Relaxed structures from a DFT study of these cases:
- a Zn vacancy near the interface of amorphous Al2O3 on amorphous InGaZn4O7
- a Zn vacancy with added H near the interface of amorphous Al2O3 on amorphous InGaZn4O7

They can include metastable forms and reference structures, such as a clean host or a free molecule. Learned potentials proposed many of the starting structures, and made any amorphous part.

A periodic cell (Al52Ga11HIn11O155Zn43, charge -1), relaxed in r2SCAN:
273
Lattice="11 0 0 0 11 0 0 0 25.5228" pbc="T T T"
Al 3.606 1.333 0.001
Zn 3.545 4.378 0.06
O 5.509 3.893 0.164
O 8.557 7.718 0.171
Zn 0.545 1.284 0.259
Al 10.648 4.546 0.354
Zn 2.203 6.965 0.406
Zn 5.054 8.603 0.358
Ga 6.615 0.442 0.497
Zn 10.493 7.885 0.52
O 6.984 9.678 0.571
In 7.495 5.752 0.666
O 3.178 8.818 0.77
Zn 8.617 2.168 1.446
O 2.942 5.571 1.438
O 5.934 7.172 1.377
O 3.945 1.831 1.661
O 10.416 1.466 1.868
O 7.759 3.836 2.029
O 6.837 1.282 2.106
O 10.814 4.412 2.146
O 0.844 7.575 2.141
In 7.717 8.383 2.124
In 5.694 3.13 2.272
Zn 4.425 6.482 2.374
O 8.455 6.453 2.509
Zn 1.306 5.666 2.595
Zn 2.39 8.873 2.649
O 1.709 10.66 2.798
O 9.534 9.3 2.937
Zn 10.794 10.81 2.907
Ga 3.053 0.906 3.023
Zn 0.341 2.697 3.173
O 4.874 4.838 3.28
In 8.953 4.702 3.555
O 3.767 7.849 3.639
Zn 10.542 7.731 3.684
O 6.928 9.513 3.655
Zn 6.295 0.521 3.823
O 2.166 2.379 3.779
O 4.384 10.921 3.803
O 5.418 2.471 4.369
O 1.95 5.39 4.422
Zn 5.262 8.844 4.489
In 3.441 3.788 4.648
Ga 8.646 9.944 4.594
O 10.206 3.244 4.732
Zn 5.745 5.737 4.775
O 10.353 0.039 4.859
O 9.966 6.142 4.865
O 0.874 8.287 5.019
Zn 2.55 7.237 5.103
O 7.749 0.471 5.208
O 7.55 4.865 5.18
O 6.456 7.319 5.533
Zn 0.947 10.169 5.638
Zn 4.373 0.515 5.664
In 0.39 4.767 5.729
O 8.951 8.483 5.663
Zn 9.509 1.573 5.848
Ga 8.205 6.672 5.788
O 4.646 4.681 6.051
In 6.423 3.254 6.178
O 5.129 9.736 6.195
O 2.531 0.141 6.276
O 1.874 3.517 6.62
O 3.258 7.626 6.814
In 10.592 7.856 6.838
Zn 7.015 0.273 7.047
O 5.382 1.529 6.977
Zn 1.656 1.589 7.117
O 8.104 2.204 7.194
Zn 6.176 8.485 7.282
Zn 3.422 9.493 7.265
O 0.639 6.062 7.428
O 8.874 6.596 7.546
O 0.666 9.429 7.525
O 10.782 1.434 7.586
Zn 4.767 5.429 7.823
O 6.311 4.213 8.136
Zn 2.299 6.905 8.249
Ga 2.096 3.918 8.439
O 5.755 6.974 8.419
O 7.051 9.9 8.351
Zn 4.381 1.233 8.581
Zn 9.792 2.75 8.555
Zn 7.452 5.765 8.747
Zn 0.048 10.78 8.677
O 2.743 2.224 8.881
Zn 7.086 2.621 8.905
Zn 10.291 5.602 8.931
O 4.066 10.341 8.911
O 3.223 5.213 9.061
O 8.844 4.334 9.274
O 0.55 3.962 9.431
O 2.537 7.772 9.922
Zn 5.956 10.268 9.94
O 5.825 1.477 9.957
O 9.776 10.096 10.006
O 8.692 1.98 10.134
O 10.628 7.136 10.091
O 1.367 0.122 10.17
Zn 5.467 7.471 10.213
O 7.468 6.88 10.517
In 3.005 9.716 10.614
In 8.941 8.279 10.693
Ga 8.713 0.351 10.934
In 2.29 1.862 10.943
Ga 8.557 3.639 11.109
Zn 3.529 5.209 11.093
Ga 1.17 7.341 11.051
O 6.73 3.94 11.272
O 4.899 8.983 11.253
O 7.4 10.161 11.329
Ga 5.514 2.549 11.405
Zn 0.532 4.417 11.356
Zn 0.187 10.442 11.542
O 3.831 3.309 11.587
O 3.516 0.406 11.833
O 9.723 4.878 11.768
O 4.958 6.265 11.794
O 1.761 5.836 12.045
Zn 6.819 5.771 11.993
O 1.197 8.899 12.027
O 0.835 2.684 12.213
O 9.862 0.482 12.386
O 9.242 8.475 12.787
O 8.464 2.644 12.895
Zn 4.743 7.874 12.922
O 5.728 1.65 13.105
Ga 10.228 2.156 13.232
Zn 7.702 9.588 13.151
Al 4.197 0.602 13.414
Zn 9.801 5.5 13.566
Zn 10.958 8.635 13.609
O 7.855 6.008 13.78
Zn 4.381 3.419 13.948
O 3.029 7.586 13.851
Al 2.043 6.116 14.001
Ga 7.141 2.478 14.139
Zn 1.682 2.69 14.146
H 7.335 5.195 14.103
O 6.307 8.314 14.128
O 2.748 4.474 14.227
O 0.25 6.736 14.22
O 3.335 1.762 14.315
O 4.22 10.039 14.318
O 10.469 3.854 14.357
O 6.259 4.117 14.391
O 0.231 1.389 14.531
O 7.153 10.646 14.657
O 1.2 9.685 14.76
Al 2.829 8.985 14.895
Al 7.507 7.34 15.035
Al 5.725 9.771 15.298
Al 0.351 0.034 15.552
O 7.808 1.897 15.785
O 8.99 7.861 15.842
O 9.699 10.448 15.946
Al 8.105 0.189 16.001
O 4.34 5.72 16.025
O 1.843 6.041 15.979
Al 10.747 3.812 16.069
Al 2.973 4.443 16.136
Al 5.871 4.768 16.103
Al 0.215 6.731 16.051
O 1.489 3.283 16.242
O 4.597 3.286 16.177
O 6.795 6.375 16.285
O 3.156 8.503 16.549
O 5.299 0.162 16.578
O 10.116 5.463 16.603
O 6.316 8.887 16.718
O 7.4 4.171 17.003
O 0.328 8.23 17.034
Al 9.719 8.984 16.957
O 0.919 0.514 17.069
Al 4.823 1.801 17.096
O 9.861 2.902 17.226
Al 3.486 6.482 17.42
Al 1.604 2.006 17.509
Al 7.968 2.557 17.527
Al 8.552 5.391 17.55
O 7.718 10.982 17.735
Al 6.397 7.457 17.83
Al 1.921 8.699 17.806
O 3.272 1.545 17.934
O 3.043 4.732 17.933
Al 6.053 10.249 18.003
O 6.164 2.329 18.201
O 4.995 6.558 18.459
O 7.768 6.604 18.596
O 2.394 7.226 18.605
O 9.478 9.421 18.666
O 1.088 2.93 18.918
O 2.21 10.047 18.863
O 8.799 1.89 19.064
Al 10.203 3.078 19.089
O 9.161 4.571 19.095
O 5.969 8.819 19.098
Al 8.931 0.129 19.242
O 5.07 0.139 19.345
Al 3.309 0.369 19.27
Al 2.493 4.175 19.49
Al 5.724 3.074 19.721
O 3.922 3.079 20.098
O 6.436 4.671 20.053
O 1.111 5.289 20.059
Al 5.172 5.907 20.093
Al 9.99 8.486 20.064
Al 8.173 5.608 20.161
O 0.716 8.407 20.159
O 10.658 0.244 20.268
Al 1.999 6.96 20.325
Al 1.167 10.14 20.441
O 9.351 6.964 20.471
O 3.544 5.555 20.628
Al 5.015 8.62 20.576
O 7.743 10.801 20.552
O 2.426 0.42 20.817
Al 6.094 0.331 20.892
O 10.514 3.028 20.93
O 3.289 8.307 20.976
O 5.887 2.058 21.155
O 5.838 7.136 21.192
Al 0.547 4.363 21.426
O 9.494 9.165 21.637
Al 10.723 1.43 21.669
O 5.275 9.96 21.659
Al 4.229 2.609 21.849
O 2.165 3.75 22.036
O 8.355 5.526 22.022
O 1.806 6.617 22.137
Al 9.019 7.279 22.192
Al 8.396 10.466 22.226
O 0.921 10.06 22.385
O 9.213 1.116 22.52
Al 3.254 5.313 22.511
Al 2.318 0.309 22.62
O 3.942 1.127 22.781
O 4.691 4.066 22.8
Al 2.952 8.039 22.754
O 1.038 1.621 22.925
O 6.816 0.302 22.968
O 10.764 4.785 22.974
O 7.62 7.912 23.006
Al 5.957 7.197 23.084
O 4.19 6.799 23.155
Al 8.926 4.562 23.348
O 10.422 7.471 23.276
O 7.526 3.353 23.391
Al 10.6 9.283 23.407
Al 5.045 10.52 23.384
O 3.243 9.801 23.472
Al 7.875 1.636 23.55
Al 0.8 6.337 23.681
Al 1.614 3.249 23.783
O 8.947 9.926 23.894
Al 6.013 4.194 23.989
O 2.244 5.072 24.087
O 5.734 8.84 24.078
O 6.523 5.851 24.184
O 1.916 7.833 24.23
Al 7.698 8.849 24.565
O 3.024 2.74 24.736
Al 2.097 9.541 25.007
O 5.028 0.373 25.064
O 0.386 3.124 25.136
O 9.047 4.709 25.121
O 0.277 9.499 25.114
O 7.989 1.422 25.268
O 2.156 0.32 25.367
O 0.314 6.121 25.452

A periodic cell (Al52Ga11HIn11O155Zn43, charge -1), relaxed in r2SCAN:
273
Lattice="11 0 0 0 11 0 0 0 25.5228" pbc="T T T"
Al 3.608 1.342 -0.001
Zn 3.548 4.391 0.047
Zn 0.54 1.284 0.245
O 5.505 3.887 0.162
O 8.553 7.728 0.161
Al 10.656 4.553 0.343
Zn 2.21 6.967 0.393
Zn 5.062 8.6 0.355
Ga 6.621 0.456 0.498
Zn 10.495 7.892 0.487
O 6.984 9.69 0.565
In 7.524 5.771 0.66
O 3.186 8.822 0.77
Zn 8.62 2.192 1.442
O 2.954 5.582 1.434
O 5.957 7.167 1.391
O 3.953 1.825 1.666
O 10.414 1.471 1.863
O 7.761 3.873 2.024
O 6.847 1.292 2.114
O 10.827 4.417 2.136
O 0.847 7.573 2.126
In 7.717 8.398 2.11
In 5.699 3.141 2.264
Zn 4.434 6.483 2.378
O 8.553 6.498 2.515
Zn 1.32 5.667 2.591
Zn 2.376 8.871 2.642
O 1.699 10.66 2.791
O 9.516 9.33 2.921
Zn 10.788 10.819 2.915
Ga 3.044 0.899 3.009
Zn 0.344 2.698 3.154
O 4.856 4.83 3.289
In 8.972 4.715 3.556
Zn 10.488 7.7 3.61
O 3.77 7.856 3.636
O 6.899 9.511 3.642
Zn 6.277 0.532 3.827
O 2.164 2.369 3.783
O 4.361 10.926 3.832
O 5.451 2.462 4.364
O 1.961 5.378 4.424
Zn 5.262 8.833 4.511
Ga 8.615 9.934 4.58
O 10.204 3.23 4.705
In 3.443 3.766 4.653
Zn 5.703 5.709 4.806
O 10.316 0.021 4.877
O 10.004 6.128 4.899
O 0.859 8.302 4.95
Zn 2.535 7.238 5.074
O 7.537 4.887 5.152
O 7.694 0.414 5.272
O 6.383 7.297 5.578
O 8.902 8.429 5.585
Zn 4.309 0.513 5.675
In 0.404 4.71 5.719
Zn 0.892 10.141 5.683
Ga 8.145 6.65 5.803
Zn 9.476 1.529 5.878
O 4.648 4.619 6.077
In 6.464 3.206 6.169
O 5.161 9.74 6.232
O 2.487 0.084 6.313
O 1.886 3.479 6.626
In 10.581 7.765 6.669
O 3.248 7.656 6.779
O 5.389 1.475 6.982
Zn 6.79 10.969 6.972
O 8.197 2.328 7.149
Zn 1.646 1.557 7.155
Zn 3.406 9.491 7.294
O 0.658 6.042 7.411
Zn 6.047 8.325 7.352
O 8.861 6.58 7.537
O 10.781 1.397 7.608
O 0.545 9.312 7.577
Zn 4.772 5.256 7.894
O 6.324 4.112 8.15
Zn 2.373 6.84 8.214
O 6.987 9.728 8.406
Zn 9.774 2.757 8.537
Ga 2.083 3.878 8.452
O 5.679 6.841 8.5
Zn 4.379 1.225 8.601
Zn 0.019 10.758 8.686
Zn 10.274 5.575 8.832
Zn 7.428 5.72 8.806
O 2.72 2.183 8.894
Zn 7.101 2.493 8.854
O 4.036 10.332 8.925
O 3.205 5.167 9.099
O 8.846 4.365 9.266
O 0.518 3.969 9.391
H 10.982 7.961 9.363
O 2.433 7.775 9.864
O 5.83 1.416 9.951
O 10.665 7.284 9.997
O 9.712 10.097 9.993
Zn 5.898 10.196 9.975
O 8.656 2.016 10.122
O 1.335 0.058 10.194
Zn 5.564 7.291 10.359
O 7.489 6.796 10.551
In 2.994 9.67 10.632
In 8.699 8.379 10.687
Ga 8.679 0.394 10.937
In 2.293 1.782 10.968
Ga 8.535 3.733 11.087
Zn 3.564 5.135 11.146
Ga 1.25 7.307 11.151
O 4.878 8.879 11.24
O 6.699 3.944 11.281
Zn 0.553 4.357 11.336
Ga 5.543 2.506 11.397
O 7.367 10.183 11.352
O 3.838 3.237 11.564
Zn 0.105 10.37 11.56
O 9.79 4.918 11.71
O 3.557 0.348 11.822
O 4.959 6.174 11.933
O 1.77 5.791 12.046
O 1.23 8.89 12.041
O 0.864 2.662 12.203
O 9.856 0.551 12.343
Zn 6.67 5.483 12.558
O 9.351 8.693 12.675
O 8.477 2.729 12.889
Zn 4.772 7.857 12.975
O 5.758 1.612 13.091
Ga 10.23 2.19 13.221
Zn 7.741 9.599 13.201
Al 4.222 0.585 13.409
Zn 9.737 5.482 13.558
Zn 10.978 8.632 13.648
O 7.997 6.182 13.725
Zn 4.343 3.392 13.933
O 3.02 7.588 13.853
Ga 7.137 2.542 14.117
Al 2.039 6.119 14.056
Zn 1.667 2.701 14.162
O 2.741 4.479 14.234
O 0.263 6.752 14.212
O 6.326 8.331 14.156
O 3.316 1.744 14.269
O 10.538 3.876 14.329
O 6.158 4.139 14.279
O 4.231 10.033 14.327
O 0.216 1.391 14.517
O 7.161 10.657 14.671
O 1.216 9.703 14.773
Al 2.839 8.989 14.903
Al 7.571 7.296 14.988
Al 5.741 9.773 15.306
Al 0.358 0.054 15.554
O 7.801 1.929 15.759
O 9.024 7.881 15.848
Al 8.112 0.226 15.998
Al 5.892 4.812 16.016
O 4.348 5.748 16.009
O 1.829 6.053 15.99
Al 0.187 6.756 16.042
O 9.705 10.476 15.951
Al 10.752 3.84 16.056
Al 2.993 4.45 16.141
O 1.496 3.298 16.244
O 4.595 3.302 16.156
O 6.833 6.404 16.296
O 5.3 0.19 16.576
O 10.1 5.476 16.587
O 3.162 8.493 16.555
O 6.295 8.917 16.744
O 7.388 4.183 16.941
O 0.334 8.251 17.039
Al 9.728 9.013 16.962
O 0.928 0.533 17.069
Al 4.831 1.829 17.091
O 9.868 2.908 17.201
Al 3.49 6.513 17.407
Al 1.605 2.027 17.509
Al 7.972 2.591 17.508
Al 8.501 5.44 17.493
O 7.72 0.01 17.731
Al 6.398 7.49 17.832
Al 1.923 8.708 17.81
O 3.277 1.573 17.932
O 3.063 4.753 17.931
Al 6.053 10.275 18.002
O 6.171 2.357 18.196
O 4.991 6.599 18.459
O 7.76 6.631 18.603
O 2.396 7.238 18.607
O 9.479 9.445 18.669
O 1.087 2.955 18.915
O 2.218 10.062 18.858
O 9.136 4.585 19.047
O 8.803 1.914 19.051
Al 10.197 3.108 19.066
O 5.986 8.852 19.118
Al 8.93 0.155 19.232
O 5.071 0.167 19.342
Al 3.311 0.39 19.262
Al 2.499 4.196 19.482
Al 5.726 3.094 19.716
O 6.434 4.691 20.046
O 3.923 3.095 20.099
O 1.115 5.307 20.056
Al 8.179 5.622 20.137
Al 5.173 5.929 20.081
Al 9.993 8.501 20.058
O 0.719 8.426 20.156
O 10.662 0.264 20.268
Al 2.002 6.976 20.323
Al 1.17 10.159 20.433
O 9.366 6.972 20.465
O 3.549 5.571 20.628
Al 5.02 8.638 20.578
O 7.749 10.83 20.552
O 2.43 0.438 20.812
Al 6.095 0.348 20.88
O 10.505 3.054 20.919
O 3.293 8.324 20.979
O 5.89 2.075 21.154
O 5.835 7.15 21.195
Al 0.55 4.377 21.417
O 9.495 9.178 21.634
Al 10.721 1.456 21.656
O 5.279 9.982 21.659
Al 4.234 2.622 21.845
O 2.164 3.764 22.035
O 8.357 5.536 22.009
O 1.81 6.632 22.136
Al 9.022 7.287 22.182
Al 8.401 10.486 22.22
O 0.93 10.068 22.381
O 9.219 1.135 22.522
Al 3.258 5.325 22.506
Al 2.321 0.321 22.611
O 3.942 1.143 22.784
O 4.691 4.077 22.806
Al 2.956 8.053 22.752
O 1.039 1.633 22.918
O 6.822 0.314 22.978
O 10.767 4.798 22.969
O 7.623 7.916 23.002
Al 5.959 7.203 23.079
O 4.191 6.81 23.16
Al 8.929 4.573 23.335
O 10.422 7.483 23.273
O 7.528 3.366 23.391
Al 10.603 9.297 23.394
Al 5.05 10.537 23.382
O 3.249 9.815 23.475
Al 7.879 1.65 23.551
Al 0.801 6.348 23.671
Al 1.614 3.257 23.776
O 8.949 9.939 23.889
Al 6.015 4.203 23.991
O 2.247 5.083 24.087
O 5.74 8.848 24.077
O 6.524 5.861 24.191
O 1.918 7.845 24.229
Al 7.696 8.862 24.551
O 3.016 2.748 24.743
Al 2.103 9.551 25.005
O 5.033 0.386 25.065
O 0.382 3.126 25.127
O 9.055 4.718 25.112
O 0.28 9.514 25.106
O 7.992 1.44 25.271
O 2.161 0.326 25.377
O 0.317 6.129 25.443

A periodic cell (Al52Ga11HIn11O155Zn43, net moment 1 μB), relaxed in HSE06:
273
Lattice="11 0 0 0 11 0 0 0 25.5228" pbc="T T T"
Al 3.621 1.342 0.049
Zn 3.583 4.389 0.034
Zn 0.559 1.334 0.176
O 5.526 3.871 0.162
O 8.573 7.763 0.164
Al 10.688 4.585 0.33
Zn 2.25 6.97 0.363
Zn 10.527 7.909 0.419
Zn 5.097 8.626 0.369
Ga 6.647 0.488 0.495
O 7.006 9.72 0.572
In 7.575 5.816 0.658
O 3.21 8.837 0.772
Zn 8.64 2.257 1.423
O 3.016 5.608 1.419
O 6.019 7.194 1.411
O 3.988 1.831 1.708
O 10.457 1.526 1.831
O 6.891 1.328 2.11
O 7.792 3.939 2.055
O 10.885 4.463 2.113
O 0.897 7.589 2.089
In 7.77 8.434 2.101
In 5.744 3.164 2.263
Zn 4.489 6.495 2.38
O 8.638 6.548 2.523
Zn 1.385 5.685 2.563
Zn 2.408 8.873 2.625
Zn 10.769 10.868 2.799
O 9.576 9.329 2.937
Ga 3.102 0.929 3.075
Zn 0.368 2.769 3.144
O 1.726 10.655 3.062
O 4.897 4.839 3.302
Zn 10.543 7.685 3.546
In 8.965 4.796 3.614
O 3.838 7.886 3.632
O 7.001 9.544 3.645
O 2.208 2.419 3.798
Zn 6.358 0.598 3.861
O 4.448 10.973 3.864
O 5.573 2.498 4.367
O 1.988 5.444 4.431
Zn 5.338 8.896 4.463
In 3.456 3.838 4.641
Ga 8.694 9.97 4.59
O 10.239 3.363 4.675
O 10.326 0.12 4.782
Zn 5.798 5.67 4.828
O 0.98 8.347 4.866
O 9.992 6.274 4.982
Zn 2.661 7.277 5.093
Zn 1.072 10.296 5.219
O 7.619 4.972 5.27
O 7.722 0.37 5.367
O 6.389 7.321 5.557
In 0.413 4.804 5.714
Zn 4.356 0.425 5.753
O 8.986 8.583 5.768
Zn 9.47 1.525 5.908
Ga 8.17 6.826 5.889
O 4.666 4.618 6.078
O 2.49 0.197 6.216
In 6.489 3.165 6.165
O 5.17 9.687 6.238
O 1.857 3.571 6.641
In 10.798 7.908 6.592
O 3.307 7.695 6.865
Zn 1.593 1.647 7.017
Zn 6.744 10.7 6.958
O 5.48 1.379 7.052
O 8.236 2.421 7.129
Zn 5.429 8.07 7.258
O 0.6 6.128 7.386
Zn 2.854 9.56 7.444
O 0.797 9.461 7.455
O 10.765 1.469 7.56
O 8.719 6.837 7.713
Zn 4.696 5.069 7.971
O 6.253 3.971 8.155
Zn 2.339 6.79 8.246
Zn 9.735 2.827 8.525
Ga 2.003 3.834 8.495
O 6.957 9.506 8.488
Zn 4.297 1.163 8.586
O 5.66 6.689 8.576
Zn 0.076 10.83 8.589
Zn 7.34 5.557 8.682
Zn 7.026 2.306 8.778
O 2.635 2.135 8.865
O 3.948 10.258 8.924
Zn 10.254 5.676 8.957
O 3.129 5.127 9.11
O 8.787 4.433 9.274
In 8.606 8.421 9.256
O 0.424 3.988 9.382
O 9.593 10.193 9.749
O 2.357 7.743 9.874
O 5.718 1.397 9.953
O 10.428 7.293 9.978
Zn 5.795 10.162 10.028
O 8.593 2.022 10.075
O 1.304 0.006 10.152
Zn 5.499 7.209 10.414
O 7.552 7.085 10.492
In 2.924 9.594 10.681
Ga 8.596 0.379 10.877
In 2.22 1.72 10.96
Ga 0.961 7.316 10.977
Ga 8.43 3.675 11.061
Zn 3.422 5.13 11.249
H 8.105 6.844 11.246
O 6.621 3.917 11.346
O 4.817 8.813 11.254
Zn 10.965 10.207 11.334
Ga 5.435 2.491 11.393
Zn 0.437 4.352 11.362
O 7.187 10.4 11.372
O 3.724 3.201 11.48
O 9.646 4.833 11.749
O 3.464 0.29 11.849
O 1.63 5.833 11.993
O 4.925 6.124 11.976
O 1.121 8.845 11.99
O 9.828 0.426 12.237
O 0.764 2.616 12.153
Zn 6.503 5.309 12.789
O 8.415 2.582 12.881
O 9.347 8.978 12.893
Zn 4.702 7.823 13.008
O 5.613 1.65 13.133
Zn 7.49 9.607 13.059
Ga 10.171 2.066 13.16
Al 4.106 0.565 13.435
Zn 9.651 5.427 13.585
O 7.952 6.296 13.63
Zn 0.088 8.679 13.682
O 2.947 7.59 13.863
Al 1.936 6.121 13.997
Ga 7.093 2.435 14.131
Zn 1.563 2.73 14.134
Zn 4.294 3.302 14.092
O 6.288 8.36 14.147
O 2.707 4.489 14.183
O 0.16 6.781 14.172
O 3.18 1.707 14.287
O 10.5 3.844 14.322
O 6.165 4.084 14.348
O 4.199 10.026 14.371
O 0.141 1.348 14.491
O 7.131 10.688 14.66
O 1.25 9.727 14.847
Al 7.539 7.326 14.995
Al 2.837 8.958 14.961
Al 5.729 9.806 15.322
Al 0.335 0.066 15.587
O 7.776 1.914 15.789
O 1.715 6.023 15.908
O 9.017 7.844 15.871
Al 8.095 0.206 16.005
Al 10.718 3.836 16.048
O 4.298 5.738 16.005
Al 0.091 6.766 16.003
O 9.687 10.456 15.973
Al 2.891 4.518 16.116
Al 5.855 4.805 16.066
O 1.46 3.305 16.229
O 4.57 3.29 16.174
O 6.762 6.41 16.254
O 5.282 0.187 16.603
O 10.057 5.461 16.571
O 3.158 8.418 16.595
O 6.324 8.926 16.735
O 7.361 4.193 16.986
O 0.31 8.226 17.046
Al 9.708 8.998 16.978
O 0.876 0.588 17.092
Al 4.819 1.827 17.127
O 9.833 2.938 17.218
Al 3.521 6.527 17.436
Al 1.599 2.057 17.511
Al 7.954 2.583 17.52
Al 8.528 5.391 17.541
O 7.711 0.014 17.744
Al 6.407 7.48 17.816
Al 1.892 8.662 17.833
O 3.259 1.572 17.944
O 3.015 4.781 17.907
Al 6.055 10.27 18.012
O 6.157 2.362 18.217
O 5.016 6.571 18.458
O 7.769 6.619 18.578
O 2.407 7.219 18.635
O 9.47 9.45 18.678
O 2.196 10.05 18.833
O 1.081 2.987 18.91
O 8.798 1.917 19.059
Al 10.194 3.105 19.079
O 9.152 4.594 19.094
O 5.968 8.838 19.105
Al 8.923 0.16 19.238
Al 3.3 0.364 19.239
O 5.059 0.153 19.345
Al 2.491 4.214 19.465
Al 5.726 3.12 19.729
O 3.928 3.144 20.091
O 6.445 4.71 20.069
O 1.134 5.309 20.087
Al 5.187 5.948 20.101
O 0.717 8.425 20.147
Al 9.991 8.522 20.069
Al 8.175 5.641 20.154
O 10.657 0.261 20.267
Al 2.021 6.975 20.345
Al 1.164 10.16 20.418
O 9.324 7.012 20.47
O 3.563 5.601 20.644
Al 5.031 8.658 20.589
O 7.741 10.84 20.56
O 2.424 0.439 20.783
Al 6.085 0.368 20.877
O 10.531 3.037 20.929
O 3.303 8.348 20.988
O 5.874 2.091 21.152
O 5.848 7.173 21.206
Al 0.575 4.356 21.425
O 9.505 9.2 21.648
Al 10.737 1.439 21.663
O 5.29 10.001 21.671
Al 4.216 2.655 21.84
O 2.197 3.755 22.049
O 8.375 5.554 22.024
O 1.833 6.649 22.147
Al 9.024 7.303 22.193
Al 8.4 10.506 22.224
O 0.941 10.082 22.356
O 9.232 1.143 22.525
Al 3.28 5.346 22.513
Al 2.338 0.327 22.575
O 3.94 1.163 22.767
O 4.705 4.091 22.822
Al 2.973 8.075 22.755
O 1.057 1.624 22.934
O 6.831 0.34 22.989
O 10.789 4.815 22.96
O 7.633 7.928 23.02
Al 5.972 7.222 23.093
O 4.207 6.834 23.171
Al 8.957 4.589 23.337
O 10.437 7.501 23.27
O 7.557 3.387 23.399
Al 10.611 9.318 23.366
Al 5.06 10.574 23.388
Al 7.897 1.669 23.55
O 3.249 9.855 23.486
Al 0.817 6.36 23.654
Al 1.645 3.268 23.777
O 8.958 9.957 23.889
Al 6.041 4.216 23.998
O 2.277 5.09 24.087
O 5.753 8.875 24.086
O 6.529 5.878 24.217
O 1.935 7.873 24.224
Al 7.704 8.891 24.551
O 3.003 2.732 24.784
Al 2.121 9.573 25.007
O 5.049 0.416 25.076
O 0.383 3.162 25.092
O 9.079 4.748 25.116
O 0.297 9.546 25.076
O 8.015 1.469 25.269
O 0.346 6.152 25.42
O 2.179 0.316 25.515
